Relaxed structures from a DFT study of B at the coincidence interface of Mo(110) with Ti-terminated TiN(111)

They can include metastable forms and reference structures, such as a clean host or a free molecule. Learned potentials proposed many of the starting structures, and made any amorphous part.

A periodic cell (BMo83N39Ti52), relaxed in r2SCAN with the first 40 atoms held:
175
Lattice="7.2762 2.5725 0 -1.819 12.8626 0 1.4082 1.3979 23.1221" pbc="T T T"
N 3.259 3.461 18.85
N 6.189 3.461 18.849
N 0.016 13.747 18.849
N 1.681 6.017 18.855
N 4.643 6.024 18.851
N 7.595 6.029 18.851
N 3.031 8.578 18.867
N 5.992 8.583 18.862
N 7.358 11.148 18.868
N 1.496 11.155 18.86
N 4.421 11.15 18.865
N 2.935 13.741 18.851
N 5.852 13.734 18.855
Ti 1.846 2.611 20.042
Ti 4.768 2.605 20.049
Ti 3.209 5.189 20.025
Ti 6.176 5.189 20.032
Ti 1.546 7.737 20.031
Ti 4.521 7.745 20.024
Ti 7.502 7.755 20.022
Ti 2.92 10.304 20.05
Ti 5.861 10.306 20.041
Ti -0.001 10.304 20.053
Ti 1.472 12.885 20.053
Ti 4.369 12.88 20.054
Ti 5.852 15.462 20.052
Mo 3.229 3.897 22.427
Mo 5.931 3.897 22.409
Mo 2.426 6.517 22.389
Mo 5.132 6.501 22.402
Mo 7.82 6.482 22.423
Mo 1.534 9.121 22.399
Mo 4.26 9.118 22.399
Mo 6.982 9.105 22.392
Mo 0.562 11.66 22.371
Mo 3.323 11.675 22.378
Mo 6.073 11.687 22.39
Mo -0.437 14.193 22.389
Mo 2.311 14.204 22.375
Mo 5.072 14.217 22.37
Mo 0.955 1.252 1.503
Mo 0.058 3.829 1.531
Mo 2.778 3.828 1.525
Mo 5.503 3.826 1.512
Mo 1.896 6.402 1.514
Mo 4.616 6.402 1.53
Mo 0.984 8.979 1.48
Mo 3.717 8.975 1.485
Mo 6.448 8.974 1.5
Mo 0.052 11.55 1.472
Mo 2.787 11.552 1.473
Mo 5.524 11.553 1.472
Mo 1.867 14.114 1.489
Mo 4.598 14.117 1.482
Mo 1.879 2.547 3.736
Mo 4.605 2.55 3.731
Mo 0.972 5.121 3.737
Mo 3.7 5.119 3.738
Mo 6.428 5.122 3.745
Mo 0.064 7.694 3.719
Mo 2.792 7.696 3.734
Mo 5.518 7.695 3.736
Mo -0.838 10.264 3.71
Mo 1.889 10.267 3.706
Mo 4.616 10.267 3.712
Mo 0.968 12.84 3.716
Mo 3.7 12.84 3.708
Mo 5.513 15.413 3.723
Mo 5.519 11.561 5.94
Mo 0.975 1.272 5.972
Mo 0.057 3.845 5.978
Mo 5.517 3.847 5.981
Mo 2.785 3.854 5.989
Mo 1.888 6.418 5.963
Mo 4.614 6.422 5.981
Mo 0.978 8.98 5.954
Mo 3.712 8.981 5.956
Mo 6.434 8.985 5.963
Mo 0.068 11.559 5.951
Mo 2.799 11.553 5.952
Mo 1.887 14.133 5.963
Mo 4.617 14.134 5.955
Mo 1.909 10.282 8.147
Mo 1.883 2.557 8.214
Mo 4.623 2.56 8.207
Mo 0.928 5.149 8.209
Mo 3.678 5.131 8.214
Mo 6.417 5.13 8.216
Mo 0.058 7.717 8.161
Mo 2.777 7.702 8.191
Mo 5.512 7.719 8.249
Mo -0.817 10.282 8.157
Mo 4.645 10.265 8.162
Mo 0.993 12.86 8.181
Mo 3.721 12.855 8.167
Mo 5.535 15.423 8.196
Mo 5.542 11.548 10.348
Mo 1.024 1.274 10.414
Mo 2.747 3.849 10.411
Mo 5.53 3.85 10.42
Mo 1.695 6.395 10.391
Mo 4.518 6.389 10.407
Mo 7.256 6.399 10.408
Mo 0.942 8.99 10.381
Mo 3.696 8.96 10.406
Mo 0.156 11.594 10.367
Mo 2.852 11.577 10.352
Mo 1.965 14.159 10.404
Mo 4.713 14.151 10.385
B 5.97 8.342 10.813
Ti 6.016 10.24 12.65
Ti 1.805 2.601 12.724
Ti 4.704 2.593 12.726
Ti 0.326 5.185 12.679
Ti 3.267 5.178 12.726
Ti 6.181 5.162 12.735
Ti 1.424 12.872 12.73
Ti 4.364 12.859 12.731
Ti 5.785 15.448 12.727
Ti 1.727 7.749 12.758
Ti 4.675 7.733 12.764
Ti 0.038 10.284 12.75
Ti 3.024 10.296 12.756
N 3.255 1.734 13.927
N 1.766 4.326 13.911
N 4.691 4.318 13.923
N 7.617 4.311 13.927
N 0.231 6.897 13.885
N 3.179 6.895 13.917
N 6.122 6.895 13.919
N 1.574 9.458 13.92
N 4.545 9.463 13.902
N 0.011 12.014 13.926
N 2.95 12.019 13.924
N 5.894 11.999 13.899
N 4.358 14.585 13.926
Ti 3.226 3.455 15.125
Ti 6.149 3.452 15.124
Ti 1.697 6.035 15.115
Ti 4.631 6.034 15.137
Ti 7.57 6.038 15.122
Ti 0.127 8.6 15.11
Ti 3.087 8.607 15.138
Ti 6.039 8.618 15.12
Ti 1.516 11.16 15.126
Ti 4.471 11.167 15.118
Ti -0.021 13.737 15.121
Ti 2.912 13.734 15.121
Ti 5.846 13.737 15.122
N 1.791 2.595 16.381
N 4.719 2.594 16.386
N 3.194 5.168 16.38
N 6.137 5.168 16.38
N 1.628 7.738 16.383
N 4.584 7.741 16.382
N 7.528 7.741 16.376
N 0.067 10.304 16.39
N 3.011 10.31 16.393
N 5.957 10.309 16.384
N 1.478 12.881 16.391
N 4.409 12.876 16.389
N 5.827 15.452 16.388
Ti 1.748 4.312 17.642
Ti 3.123 6.874 17.642
Ti 6.074 6.879 17.642
Ti 1.562 9.437 17.647
Ti 4.502 9.436 17.642
Ti 7.449 9.44 17.636
Ti 0.047 12.018 17.65
Ti 2.975 12.013 17.648
Ti 5.905 12.008 17.644
Ti 4.694 4.312 17.651
Ti 7.633 4.312 17.653
Ti 1.469 14.602 17.655
Ti 4.397 14.594 17.65

A periodic cell (BMo84N39Ti52), relaxed in r2SCAN with the first 40 atoms held:
176
Lattice="7.2762 2.5725 0 -1.819 12.8626 0 1.4082 1.3979 23.1221" pbc="T T T"
N 3.259 3.461 18.85
N 6.189 3.461 18.849
N 0.016 13.747 18.849
N 1.681 6.017 18.855
N 4.643 6.024 18.851
N 7.595 6.029 18.851
N 3.031 8.578 18.867
N 5.992 8.583 18.862
N 7.358 11.148 18.868
N 1.496 11.155 18.86
N 4.421 11.15 18.865
N 2.935 13.741 18.851
N 5.852 13.734 18.855
Ti 1.846 2.611 20.042
Ti 4.768 2.605 20.049
Ti 3.209 5.189 20.025
Ti 6.176 5.189 20.032
Ti 1.546 7.737 20.031
Ti 4.521 7.745 20.024
Ti 7.502 7.755 20.022
Ti 2.92 10.304 20.05
Ti 5.861 10.306 20.041
Ti -0.001 10.304 20.053
Ti 1.472 12.885 20.053
Ti 4.369 12.88 20.054
Ti 5.852 15.462 20.052
Mo 3.229 3.897 22.427
Mo 5.931 3.897 22.409
Mo 2.426 6.517 22.389
Mo 5.132 6.501 22.402
Mo 7.82 6.482 22.423
Mo 1.534 9.121 22.399
Mo 4.26 9.118 22.399
Mo 6.982 9.105 22.392
Mo 0.562 11.66 22.371
Mo 3.323 11.675 22.378
Mo 6.073 11.687 22.39
Mo -0.437 14.193 22.389
Mo 2.311 14.204 22.375
Mo 5.072 14.217 22.37
Mo 0.954 1.255 1.487
Mo 0.056 3.836 1.515
Mo 2.776 3.833 1.511
Mo 5.5 3.831 1.496
Mo 1.897 6.407 1.502
Mo 4.616 6.407 1.513
Mo 0.983 8.985 1.466
Mo 3.716 8.982 1.474
Mo 6.448 8.979 1.486
Mo 0.052 11.553 1.459
Mo 2.787 11.556 1.459
Mo 5.523 11.558 1.461
Mo 1.864 14.117 1.476
Mo 4.595 14.121 1.466
Mo 1.875 2.56 3.708
Mo 4.601 2.559 3.704
Mo 0.97 5.131 3.713
Mo 3.699 5.131 3.715
Mo 6.427 5.131 3.715
Mo 0.067 7.703 3.694
Mo 2.79 7.704 3.702
Mo 5.517 7.705 3.709
Mo -0.846 10.276 3.684
Mo 1.885 10.274 3.685
Mo 4.616 10.275 3.689
Mo 0.966 12.85 3.689
Mo 3.698 12.848 3.682
Mo 5.51 15.424 3.694
Mo 0.969 1.291 5.935
Mo 0.055 3.858 5.946
Mo 2.784 3.859 5.947
Mo 5.514 3.864 5.943
Mo 1.882 6.426 5.938
Mo 4.605 6.429 5.942
Mo 0.975 8.994 5.915
Mo 3.704 8.996 5.925
Mo 6.432 8.996 5.93
Mo 0.061 11.581 5.913
Mo 2.796 11.573 5.903
Mo 5.526 11.569 5.904
Mo 1.882 14.156 5.92
Mo 4.61 14.153 5.917
Mo 0.054 7.712 8.131
Mo -0.837 10.293 8.107
Mo 1.89 10.304 8.093
Mo 4.617 10.286 8.115
Mo 0.995 12.889 8.117
Mo 3.74 12.904 8.084
Mo 5.519 15.466 8.143
Mo 1.878 2.579 8.172
Mo 4.613 2.591 8.165
Mo 0.957 5.143 8.176
Mo 3.688 5.143 8.18
Mo 6.42 5.149 8.18
Mo 2.776 7.72 8.151
Mo 5.499 7.716 8.166
Mo 2.904 11.677 10.218
Mo 0.952 8.998 10.346
Mo 0.003 11.671 10.26
Mo 1 1.316 10.392
Mo 2.764 3.841 10.399
Mo 5.522 3.859 10.4
Mo 1.811 6.38 10.382
Mo 4.537 6.402 10.388
Mo 7.283 6.4 10.392
Mo 3.672 8.982 10.382
Mo 6.363 8.965 10.381
Mo 5.545 11.603 10.358
Mo 1.941 14.185 10.359
Mo 4.65 14.192 10.36
B 1.522 10.832 11.479
Ti 1.816 2.59 12.726
Ti 4.702 2.582 12.721
Ti 0.35 5.175 12.736
Ti 3.277 5.177 12.726
Ti 6.186 5.174 12.723
Ti 1.436 12.788 12.706
Ti 5.778 15.45 12.725
Ti 1.702 7.73 12.77
Ti 4.677 7.753 12.753
Ti 0.035 10.27 12.844
Ti 6.009 10.302 12.769
Ti 4.369 12.862 12.759
Ti 3.029 10.275 12.854
N 3.259 1.715 13.915
N 1.779 4.32 13.913
N 4.699 4.313 13.916
N 7.62 4.307 13.92
N 0.23 6.89 13.926
N 3.182 6.898 13.917
N 6.128 6.897 13.915
N 0.009 12.011 13.943
N 4.359 14.585 13.929
N 1.585 9.434 13.996
N 4.561 9.447 13.96
N 2.959 12.012 13.956
N 5.876 12.004 13.975
Ti 6.151 3.449 15.119
Ti 3.225 3.458 15.124
Ti 1.707 6.028 15.136
Ti 4.644 6.032 15.129
Ti 7.577 6.026 15.126
Ti 6.046 8.6 15.144
Ti -0.014 13.734 15.117
Ti 2.91 13.744 15.125
Ti 5.84 13.735 15.146
Ti 0.133 8.586 15.166
Ti 3.103 8.582 15.172
Ti 1.521 11.164 15.172
Ti 4.472 11.16 15.171
N 1.795 2.592 16.381
N 4.721 2.594 16.386
N 3.201 5.161 16.383
N 6.139 5.164 16.381
N 1.632 7.729 16.402
N 4.589 7.728 16.396
N 7.537 7.729 16.388
N 0.064 10.306 16.414
N 3.008 10.302 16.417
N 5.959 10.3 16.411
N 1.477 12.884 16.399
N 4.403 12.881 16.406
N 5.828 15.457 16.391
Ti 1.751 4.305 17.649
Ti 4.693 4.309 17.649
Ti 3.124 6.865 17.648
Ti 6.075 6.875 17.645
Ti 7.632 4.312 17.653
Ti 1.563 9.434 17.66
Ti 4.503 9.434 17.654
Ti 7.451 9.434 17.651
Ti 0.046 12.021 17.658
Ti 2.974 12.017 17.66
Ti 5.906 12.013 17.66
Ti 1.468 14.599 17.652
Ti 4.398 14.597 17.656

A slab (BMo84N39Ti52, net moment 8.1 μB), relaxed in r2SCAN with the first 40 atoms held:
176
Lattice="7.2762 2.5725 0 -1.819 12.8626 0 0 0 33.65" pbc="T T F"
N 1.835 0.884 12.577
N 0.319 3.456 12.578
N 3.259 3.461 12.578
N 6.189 3.461 12.577
N 1.681 6.017 12.583
N 4.643 6.024 12.578
N 0.082 8.575 12.595
N 3.031 8.578 12.595
N 5.992 8.583 12.59
N -1.424 11.161 12.583
N 1.496 11.155 12.588
N 4.421 11.15 12.592
N 2.935 13.741 12.579
Ti 1.846 2.611 13.77
Ti 4.768 2.605 13.777
Ti 0.226 5.182 13.75
Ti 3.209 5.189 13.752
Ti 6.176 5.189 13.76
Ti 1.546 7.737 13.759
Ti 4.521 7.745 13.751
Ti -0.001 10.304 13.781
Ti 2.92 10.304 13.777
Ti 5.861 10.306 13.769
Ti -1.424 12.889 13.78
Ti 1.472 12.885 13.781
Ti 4.369 12.88 13.781
Mo 1.382 1.33 16.116
Mo 5.931 3.897 16.137
Mo -0.294 6.532 16.12
Mo 2.426 6.517 16.117
Mo 5.132 6.501 16.129
Mo -1.203 9.114 16.118
Mo 1.534 9.121 16.127
Mo 4.26 9.118 16.127
Mo 0.562 11.66 16.099
Mo 3.323 11.675 16.106
Mo 2.311 14.204 16.103
Mo 5.072 14.217 16.098
Mo 0.544 3.909 16.151
Mo 3.229 3.897 16.155
Ti 1.795 2.604 6.5
Ti 4.732 2.603 6.501
Ti 0.252 5.179 6.499
Ti 3.193 5.178 6.5
Ti 6.132 5.177 6.5
Ti 1.647 7.751 6.501
Ti 4.588 7.751 6.5
Ti 0.105 10.322 6.502
Ti 3.043 10.323 6.502
Ti 5.983 10.323 6.502
Ti -1.427 12.893 6.501
Ti 1.509 12.894 6.502
Ti 4.445 12.894 6.502
N 0.342 1.745 7.636
N 3.278 1.745 7.637
N 1.742 4.318 7.634
N 4.68 4.318 7.634
N 0.196 6.888 7.636
N 3.137 6.89 7.635
N 6.078 6.891 7.634
N 1.591 9.459 7.639
N 4.531 9.46 7.638
N 0.055 12.032 7.64
N 2.991 12.032 7.641
N 5.929 12.031 7.64
N 4.395 14.606 7.639
Ti 1.824 0.884 8.855
Ti 0.289 3.459 8.851
Ti 3.228 3.459 8.852
Ti 6.165 3.458 8.854
Ti 1.683 6.029 8.853
Ti 4.625 6.031 8.851
Ti 0.136 8.598 8.857
Ti 3.076 8.599 8.856
Ti 6.017 8.601 8.854
Ti -1.401 11.171 8.857
Ti 1.536 11.169 8.858
Ti 4.473 11.169 8.858
Ti 2.94 13.745 8.856
N 1.789 2.6 10.114
N 4.723 2.6 10.116
N 0.242 5.168 10.114
N 3.186 5.169 10.113
N 6.127 5.171 10.113
N 1.625 7.738 10.118
N 4.571 7.739 10.115
N 0.079 10.311 10.122
N 3.017 10.31 10.122
N 5.958 10.31 10.121
N -1.441 12.889 10.118
N 1.49 12.887 10.12
N 4.422 12.885 10.121
Ti 0.354 1.742 11.386
Ti 3.289 1.742 11.386
Ti 1.745 4.31 11.38
Ti 4.69 4.313 11.383
Ti 0.168 6.869 11.377
Ti 3.117 6.873 11.375
Ti 6.07 6.878 11.377
Ti 1.562 9.44 11.381
Ti 4.5 9.439 11.379
Ti 0.05 12.024 11.383
Ti 2.976 12.02 11.382
Ti 5.905 12.016 11.381
Ti 4.399 14.601 11.385
Mo 2.362 2.643 18.341
Mo 5.093 2.64 18.334
Mo 0.577 7.797 18.341
Mo -0.346 10.374 18.317
Mo 2.389 10.374 18.323
Mo 5.123 10.372 18.329
Mo -1.272 12.935 18.322
Mo 1.461 12.94 18.316
Mo 4.197 12.944 18.314
Mo -0.367 2.645 18.353
Mo 1.465 5.225 18.373
Mo 4.184 5.22 18.363
Mo 3.304 7.796 18.357
Mo 6.023 7.796 18.369
Mo 1.466 1.361 20.562
Mo 0.56 3.931 20.572
Mo 3.287 3.931 20.57
Mo 6.012 3.932 20.564
Mo -0.355 6.513 20.57
Mo 2.374 6.506 20.568
Mo 5.106 6.507 20.574
Mo -1.256 9.084 20.555
Mo 1.469 9.083 20.562
Mo 4.196 9.085 20.567
Mo 0.561 11.654 20.553
Mo 3.292 11.657 20.554
Mo 2.376 14.228 20.552
Mo 5.108 14.225 20.554
Mo 2.382 2.648 22.802
Mo 5.11 2.649 22.796
Mo -0.35 2.65 22.802
Mo 1.467 5.224 22.801
Mo 4.194 5.225 22.804
Mo 0.557 7.796 22.799
Mo 3.286 7.799 22.802
Mo 6.021 7.793 22.796
Mo -0.349 10.372 22.789
Mo 2.377 10.37 22.785
Mo 5.104 10.366 22.793
Mo -1.264 12.943 22.789
Mo 1.47 12.938 22.794
Mo 4.198 12.942 22.791
Mo 1.478 1.37 25.033
Mo 0.557 3.935 25.041
Mo 3.29 3.935 25.043
Mo 6.022 3.936 25.038
Mo -0.365 6.509 25.046
Mo 5.099 6.502 25.039
Mo 4.166 9.046 24.995
Mo -1.262 9.085 25.01
Mo 1.455 9.09 25.038
Mo 0.588 11.694 24.99
Mo 3.299 11.65 25.035
Mo 2.409 14.226 25.05
Mo 5.12 14.229 25.038
Mo 2.347 6.51 25.056
Mo 3.259 7.783 27.147
Mo 1.496 12.955 27.145
Mo 5.123 2.648 27.171
Mo -0.346 2.65 27.162
Mo 2.388 2.658 27.163
Mo 1.456 5.226 27.171
Mo 4.194 5.215 27.163
Mo 6.02 7.774 27.165
Mo 5.05 10.296 27.163
Mo -0.298 10.445 27.161
Mo 2.375 10.371 27.16
Mo -1.262 12.966 27.165
Mo 0.474 7.837 27.269
Mo 4.279 12.903 27.268
B -1.26 9.084 28.407

A slab (BMo84N39Ti52, net moment 6 μB), relaxed in r2SCAN with the first 40 atoms held:
176
Lattice="7.2762 2.5725 0 -1.819 12.8626 0 0 0 33.65" pbc="T T F"
N 1.835 0.884 12.577
N 0.319 3.456 12.578
N 3.259 3.461 12.578
N 6.189 3.461 12.577
N 1.681 6.017 12.583
N 4.643 6.024 12.578
N 0.082 8.575 12.595
N 3.031 8.578 12.595
N 5.992 8.583 12.59
N -1.424 11.161 12.583
N 1.496 11.155 12.588
N 4.421 11.15 12.592
N 2.935 13.741 12.579
Ti 1.846 2.611 13.77
Ti 4.768 2.605 13.777
Ti 0.226 5.182 13.75
Ti 3.209 5.189 13.752
Ti 6.176 5.189 13.76
Ti 1.546 7.737 13.759
Ti 4.521 7.745 13.751
Ti -0.001 10.304 13.781
Ti 2.92 10.304 13.777
Ti 5.861 10.306 13.769
Ti -1.424 12.889 13.78
Ti 1.472 12.885 13.781
Ti 4.369 12.88 13.781
Mo 1.382 1.33 16.116
Mo 5.931 3.897 16.137
Mo -0.294 6.532 16.12
Mo 2.426 6.517 16.117
Mo 5.132 6.501 16.129
Mo -1.203 9.114 16.118
Mo 1.534 9.121 16.127
Mo 4.26 9.118 16.127
Mo 0.562 11.66 16.099
Mo 3.323 11.675 16.106
Mo 2.311 14.204 16.103
Mo 5.072 14.217 16.098
Mo 0.544 3.909 16.151
Mo 3.229 3.897 16.155
B 4.514 11.192 5.133
Ti 1.796 2.597 6.498
Ti 4.734 2.598 6.503
Ti 0.246 5.181 6.502
Ti 3.201 5.181 6.498
Ti 6.125 5.183 6.503
Ti 1.641 7.756 6.505
Ti 4.588 7.765 6.487
Ti 0.09 10.308 6.486
Ti 3.071 10.345 6.464
Ti 5.945 10.349 6.473
Ti -1.424 12.892 6.502
Ti 1.524 12.877 6.489
Ti 4.449 12.853 6.473
N 0.342 1.746 7.633
N 3.28 1.737 7.63
N 1.743 4.318 7.628
N 4.682 4.317 7.636
N 0.207 6.88 7.636
N 3.138 6.894 7.627
N 6.074 6.893 7.631
N 1.572 9.454 7.629
N 4.528 9.463 7.648
N 0.058 12.027 7.626
N 4.396 14.622 7.635
N 2.994 12.029 7.653
N 5.927 12.031 7.661
Ti 1.826 0.883 8.851
Ti 0.293 3.462 8.851
Ti 3.23 3.456 8.85
Ti 6.167 3.465 8.855
Ti 1.69 6.025 8.851
Ti 4.626 6.036 8.852
Ti 0.137 8.584 8.858
Ti 3.066 8.598 8.852
Ti 6.025 8.597 8.856
Ti -1.405 11.181 8.855
Ti 1.527 11.159 8.854
Ti 4.469 11.168 8.89
Ti 2.944 13.755 8.857
N 1.789 2.599 10.112
N 4.723 2.601 10.115
N 0.243 5.167 10.113
N 3.188 5.168 10.112
N 6.128 5.174 10.113
N 1.625 7.737 10.117
N 4.57 7.743 10.111
N 0.076 10.309 10.118
N 3.012 10.308 10.123
N 5.958 10.306 10.125
N -1.439 12.889 10.117
N 1.493 12.884 10.114
N 4.422 12.889 10.123
Ti 0.354 1.742 11.386
Ti 3.288 1.74 11.385
Ti 1.745 4.31 11.38
Ti 4.689 4.312 11.382
Ti 0.167 6.87 11.375
Ti 3.118 6.874 11.375
Ti 6.07 6.877 11.376
Ti 1.565 9.444 11.377
Ti 4.5 9.438 11.377
Ti 0.052 12.024 11.382
Ti 2.976 12.02 11.381
Ti 5.906 12.017 11.38
Ti 4.399 14.598 11.382
Mo 2.362 2.641 18.341
Mo 5.093 2.641 18.331
Mo 0.579 7.797 18.343
Mo -0.346 10.374 18.319
Mo 2.39 10.374 18.323
Mo 5.124 10.371 18.331
Mo -1.272 12.935 18.322
Mo 1.461 12.94 18.317
Mo 4.195 12.944 18.316
Mo -0.367 2.645 18.351
Mo 1.465 5.224 18.371
Mo 4.184 5.221 18.363
Mo 3.304 7.796 18.357
Mo 6.023 7.797 18.369
Mo 1.463 1.359 20.56
Mo 0.561 3.932 20.572
Mo 3.287 3.93 20.569
Mo 6.012 3.931 20.565
Mo -0.352 6.513 20.569
Mo 2.378 6.511 20.572
Mo 5.108 6.507 20.573
Mo -1.256 9.084 20.556
Mo 1.471 9.085 20.56
Mo 4.197 9.086 20.565
Mo 0.561 11.653 20.552
Mo 3.291 11.654 20.553
Mo 2.373 14.223 20.556
Mo 5.105 14.224 20.553
Mo -0.35 2.649 22.801
Mo 2.38 2.649 22.799
Mo 5.108 2.648 22.796
Mo 1.469 5.223 22.801
Mo 4.198 5.223 22.802
Mo 0.559 7.796 22.798
Mo 3.288 7.796 22.799
Mo 6.017 7.796 22.8
Mo -0.351 10.368 22.791
Mo 2.378 10.368 22.793
Mo 5.107 10.369 22.796
Mo -1.259 12.938 22.794
Mo 1.469 12.938 22.792
Mo 4.197 12.939 22.791
Mo 1.47 1.362 25.035
Mo 0.561 3.935 25.041
Mo 3.29 3.934 25.039
Mo 6.019 3.934 25.037
Mo -0.352 6.51 25.04
Mo 2.378 6.509 25.041
Mo 5.107 6.508 25.041
Mo -1.261 9.083 25.035
Mo 1.467 9.084 25.036
Mo 4.195 9.084 25.038
Mo 0.559 11.655 25.032
Mo 3.287 11.655 25.033
Mo 2.379 14.225 25.034
Mo 5.108 14.226 25.033
Mo -0.346 2.65 27.163
Mo 2.382 2.649 27.163
Mo 5.11 2.649 27.162
Mo 1.471 5.223 27.163
Mo 4.2 5.223 27.163
Mo 0.556 7.796 27.162
Mo 3.286 7.796 27.162
Mo 6.016 7.796 27.163
Mo -0.353 10.368 27.161
Mo 2.375 10.369 27.161
Mo 5.103 10.369 27.162
Mo -1.257 12.939 27.161
Mo 1.469 12.939 27.161
Mo 4.196 12.94 27.161

A slab (BMo83N39Ti52, net moment 8.1 μB), relaxed in r2SCAN with the first 40 atoms held:
175
Lattice="7.2762 2.5725 0 -1.819 12.8626 0 0 0 33.65" pbc="T T F"
N 1.835 0.884 12.577
N 0.319 3.456 12.578
N 3.259 3.461 12.578
N 6.189 3.461 12.577
N 1.681 6.017 12.583
N 4.643 6.024 12.578
N 0.082 8.575 12.595
N 3.031 8.578 12.595
N 5.992 8.583 12.59
N -1.424 11.161 12.583
N 1.496 11.155 12.588
N 4.421 11.15 12.592
N 2.935 13.741 12.579
Ti 1.846 2.611 13.77
Ti 4.768 2.605 13.777
Ti 0.226 5.182 13.75
Ti 3.209 5.189 13.752
Ti 6.176 5.189 13.76
Ti 1.546 7.737 13.759
Ti 4.521 7.745 13.751
Ti -0.001 10.304 13.781
Ti 2.92 10.304 13.777
Ti 5.861 10.306 13.769
Ti -1.424 12.889 13.78
Ti 1.472 12.885 13.781
Ti 4.369 12.88 13.781
Mo 1.382 1.33 16.116
Mo 5.931 3.897 16.137
Mo -0.294 6.532 16.12
Mo 2.426 6.517 16.117
Mo 5.132 6.501 16.129
Mo -1.203 9.114 16.118
Mo 1.534 9.121 16.127
Mo 4.26 9.118 16.127
Mo 0.562 11.66 16.099
Mo 3.323 11.675 16.106
Mo 2.311 14.204 16.103
Mo 5.072 14.217 16.098
Mo 0.544 3.909 16.151
Mo 3.229 3.897 16.155
Ti 1.795 2.604 6.5
Ti 4.732 2.603 6.501
Ti 0.252 5.179 6.499
Ti 3.193 5.178 6.499
Ti 6.132 5.177 6.5
Ti 1.647 7.751 6.5
Ti 4.588 7.751 6.5
Ti 0.105 10.322 6.502
Ti 3.043 10.323 6.502
Ti 5.983 10.323 6.501
Ti -1.427 12.893 6.501
Ti 1.509 12.894 6.502
Ti 4.445 12.894 6.502
N 0.342 1.745 7.635
N 3.278 1.745 7.637
N 1.742 4.319 7.634
N 4.68 4.318 7.634
N 0.196 6.888 7.636
N 3.137 6.89 7.635
N 6.078 6.891 7.634
N 1.591 9.459 7.639
N 4.531 9.46 7.637
N 0.055 12.033 7.64
N 2.992 12.032 7.64
N 5.929 12.031 7.64
N 4.395 14.606 7.638
Ti 1.824 0.884 8.855
Ti 0.289 3.459 8.851
Ti 3.228 3.459 8.852
Ti 6.165 3.458 8.854
Ti 1.683 6.029 8.852
Ti 4.625 6.031 8.851
Ti 0.136 8.598 8.857
Ti 3.076 8.599 8.855
Ti 6.017 8.601 8.854
Ti -1.401 11.171 8.857
Ti 1.536 11.17 8.857
Ti 4.473 11.169 8.858
Ti 2.94 13.745 8.856
N 1.789 2.6 10.114
N 4.723 2.6 10.116
N 0.242 5.168 10.114
N 3.186 5.169 10.113
N 6.127 5.171 10.113
N 1.625 7.738 10.118
N 4.571 7.739 10.115
N 0.079 10.311 10.122
N 3.017 10.31 10.122
N 5.958 10.31 10.121
N -1.441 12.889 10.118
N 1.49 12.887 10.12
N 4.422 12.885 10.121
Ti 0.354 1.743 11.386
Ti 3.289 1.742 11.386
Ti 1.744 4.31 11.38
Ti 4.69 4.313 11.383
Ti 0.168 6.868 11.377
Ti 3.118 6.873 11.375
Ti 6.07 6.878 11.376
Ti 1.562 9.44 11.381
Ti 4.5 9.439 11.379
Ti 0.05 12.024 11.383
Ti 2.976 12.02 11.382
Ti 5.905 12.016 11.381
Ti 4.4 14.601 11.385
Mo 2.362 2.64 18.343
Mo 5.091 2.642 18.328
Mo 0.578 7.796 18.345
Mo -0.344 10.373 18.316
Mo 2.39 10.373 18.323
Mo 5.124 10.372 18.328
Mo -1.272 12.935 18.324
Mo 1.461 12.94 18.316
Mo 4.195 12.944 18.317
Mo -0.368 2.645 18.351
Mo 1.467 5.222 18.37
Mo 4.185 5.223 18.365
Mo 3.305 7.796 18.357
Mo 6.025 7.797 18.371
Mo 5.105 14.227 20.545
Mo 1.463 1.362 20.558
Mo 0.562 3.932 20.574
Mo 3.288 3.931 20.572
Mo 6.011 3.933 20.565
Mo -0.353 6.509 20.566
Mo 2.378 6.512 20.576
Mo 5.107 6.507 20.576
Mo -1.256 9.082 20.56
Mo 1.474 9.082 20.559
Mo 4.197 9.085 20.565
Mo 0.561 11.653 20.551
Mo 3.295 11.654 20.552
Mo 2.376 14.223 20.558
Mo -0.348 2.649 22.801
Mo 2.379 2.649 22.8
Mo 5.112 2.647 22.799
Mo 1.47 5.225 22.803
Mo 4.199 5.222 22.805
Mo 0.564 7.796 22.796
Mo 3.291 7.796 22.803
Mo 6.016 7.802 22.808
Mo -0.357 10.363 22.777
Mo 2.381 10.369 22.782
Mo 5.111 10.366 22.794
Mo -1.261 12.937 22.794
Mo 1.473 12.944 22.78
Mo 4.196 12.941 22.789
Mo 1.474 1.362 25.039
Mo 0.563 3.93 25.045
Mo 3.292 3.932 25.05
Mo 6.013 3.933 25.046
Mo -0.343 6.516 25.038
Mo 5.116 6.509 25.033
Mo -1.251 9.082 25.032
Mo 1.472 9.098 25.023
Mo 3.282 11.646 25.026
Mo 0.56 11.652 24.989
Mo 2.376 14.217 25.035
Mo 5.107 14.208 25.041
Mo 2.385 6.514 25.055
Mo 4.178 9.103 25.061
B 1.978 10.652 26.696
Mo 3.325 7.771 27.126
Mo -0.275 10.385 27.14
Mo 5.169 10.377 27.125
Mo -1.242 12.917 27.135
Mo 1.479 12.854 27.135
Mo 4.21 12.939 27.135
Mo -0.363 2.65 27.164
Mo 2.402 2.647 27.165
Mo 5.105 2.625 27.169
Mo 1.452 5.226 27.156
Mo 4.197 5.237 27.167
Mo 0.528 7.813 27.152
Mo 6.021 7.8 27.162
